Relaxed structures from a DFT study of Fe on Si's site in SiC (P63mc); 4H polytype, on the hexagonal site of Si

They can include metastable forms, forms that only their symmetry keeps from distorting, and reference structures, such as a clean host or a free molecule. Many lattices were held, and may come from another functional. Learned potentials proposed many of the starting structures, and made any amorphous part.

A supercell with the defect (80 C, 1 Fe and 79 Si atoms, charge -2, net moment 4 μB), relaxed in HSE06:
160
Lattice="-6.1558 10.6622 0 7.6948 -2.6655 -10.0772 -12.3116 -5.3311 0" pbc="T T T"
Si -4.593 2.673 -10.073
Si -1.553 2.673 -10.066
Si -3.072 5.303 -10.074
C -6.156 -5.33 -8.19
C -3.076 -5.331 -8.19
C -7.694 -2.666 -8.189
C -4.615 -2.663 -8.191
C -1.538 -2.665 -8.189
C 1.54 -2.664 -8.187
C 4.616 -2.666 -8.193
C -9.234 0.001 -8.188
C -6.161 0.001 -8.195
C -3.075 0.005 -8.197
C 0.002 0 -8.186
C 3.075 0.001 -8.194
C -10.774 2.667 -8.188
C -7.698 2.662 -8.193
C -4.633 2.657 -8.166
C -1.52 2.658 -8.16
C 1.543 2.664 -8.185
C -6.152 5.332 -8.195
C -3.076 5.348 -8.165
C 0 5.332 -8.188
Si -6.154 -3.553 -7.551
Si -3.078 -3.554 -7.55
Si 0 -3.557 -7.559
Si -7.694 -0.889 -7.558
Si -4.617 -0.878 -7.567
Si -1.542 -0.887 -7.559
Si 1.536 -0.89 -7.558
Si 4.611 -0.892 -7.565
Si -9.235 1.779 -7.557
Si -6.16 1.776 -7.55
Si -3.078 1.782 -7.557
Si 3.079 1.776 -7.557
Si -7.688 4.44 -7.563
Si -4.613 4.44 -7.558
Si -1.542 4.441 -7.556
Si 1.537 4.442 -7.559
Si -0.003 7.108 -7.558
Si -4.616 -6.218 -7.549
Si 0.004 1.775 -7.546
Si -3.079 7.11 -7.548
C -7.712 -6.226 -5.689
C -9.234 -3.555 -5.662
C -6.157 -3.553 -5.667
C -3.08 -3.554 -5.664
C -10.773 -0.888 -5.661
C -7.697 -0.889 -5.663
C -4.62 -0.871 -5.691
C -1.543 -0.888 -5.663
C 1.532 -0.89 -5.663
C -12.314 1.779 -5.662
C -9.237 1.778 -5.662
C -6.163 1.775 -5.657
C -3.076 1.78 -5.659
C 0.005 1.774 -5.651
C -10.774 4.445 -5.662
C -7.685 4.437 -5.684
C -4.615 4.443 -5.66
C -1.536 4.445 -5.657
C -6.158 7.107 -5.663
C -3.082 7.111 -5.654
Si -6.17 -5.336 -5.021
Si -10.769 -2.666 -5.034
Si -7.687 -2.669 -5.032
Si -1.548 -2.67 -5.033
Si -4.617 -2.649 -5.023
Si -12.31 0.005 -5.037
Si -9.231 0.003 -5.036
Si -6.153 0.001 -5.035
Si -3.084 0.002 -5.037
Si -0.005 -0.003 -5.034
Si 3.076 -0.003 -5.037
Si -13.855 2.672 -5.035
Si -10.773 2.677 -5.032
Si -7.695 2.671 -5.033
Si -4.619 2.665 -5.04
Si -1.537 2.668 -5.038
Si -9.224 5.329 -5.012
Si -6.157 5.328 -5.036
Si -3.078 5.332 -5.038
Si -4.621 7.996 -5.036
C -4.621 -2.525 -3.207
C -12.444 5.264 -3.204
C -9.106 5.263 -3.192
C -9.268 -5.329 -3.149
C -10.774 -2.664 -3.146
C -7.697 -2.666 -3.148
C -12.306 0.002 -3.147
C -9.236 0 -3.148
C -6.17 0.014 -3.147
C -3.067 0.02 -3.148
C -0.011 -0.001 -3.146
C -13.862 2.643 -3.147
C -7.687 2.647 -3.145
C -10.773 2.669 -3.147
C -4.615 2.664 -3.149
C -1.533 2.673 -3.147
C -6.125 5.332 -3.147
C -3.07 5.324 -3.147
C -7.697 7.995 -3.149
C -4.621 7.995 -3.147
Si -7.692 -4.462 -2.532
Si -10.784 -4.445 -2.521
Si -12.307 -1.771 -2.52
Si -9.225 -1.779 -2.521
Si -6.134 -1.776 -2.532
Si -3.102 -1.78 -2.535
Si -13.85 0.885 -2.522
Si -10.769 0.901 -2.522
Si -7.691 0.89 -2.521
Si -4.619 0.884 -2.526
Si -1.542 0.895 -2.521
Si -15.391 3.555 -2.526
Si -12.322 3.577 -2.534
Si -9.219 3.574 -2.531
Si -6.156 3.555 -2.525
Si -3.077 3.552 -2.522
Fe -10.776 6.219 -2.514
Si -7.698 6.2 -2.531
Si -4.607 6.216 -2.522
Si -6.167 8.88 -2.521
C -10.774 -4.442 -0.623
C -12.309 -1.776 -0.623
C -9.231 -1.777 -0.623
C -6.148 -1.779 -0.625
C -13.848 0.887 -0.623
C -10.769 0.89 -0.624
C -7.692 0.887 -0.621
C -4.616 0.887 -0.625
C -1.538 0.89 -0.622
C -15.39 3.554 -0.627
C -12.312 3.555 -0.626
C -9.226 3.555 -0.623
C -6.154 3.554 -0.625
C -3.077 3.553 -0.623
C -13.848 6.215 -0.624
C -7.689 6.216 -0.621
C -4.612 6.219 -0.621
C -9.234 8.884 -0.627
C -6.155 8.885 -0.622
C -10.762 6.214 -0.464
Si -10.77 -2.666 -0.001
Si -7.683 -2.672 -0.013
Si -12.308 0.002 -0.001
Si -9.232 0 -0.003
Si -6.154 -0.011 -0.005
Si -3.081 -0.011 -0.008
Si -0.001 -0.001 -0.002
Si -13.846 2.671 -0.009
Si -10.77 2.676 -0.013
Si -7.699 2.667 -0.005
Si -4.621 2.663 -0.006
Si -1.538 2.664 0
Si -15.382 5.332 -0.007
Si -6.16 5.332 -0.004
Si -3.076 5.331 -0.001
Si -7.703 7.99 -0.011
Si -4.616 7.997 -0.004
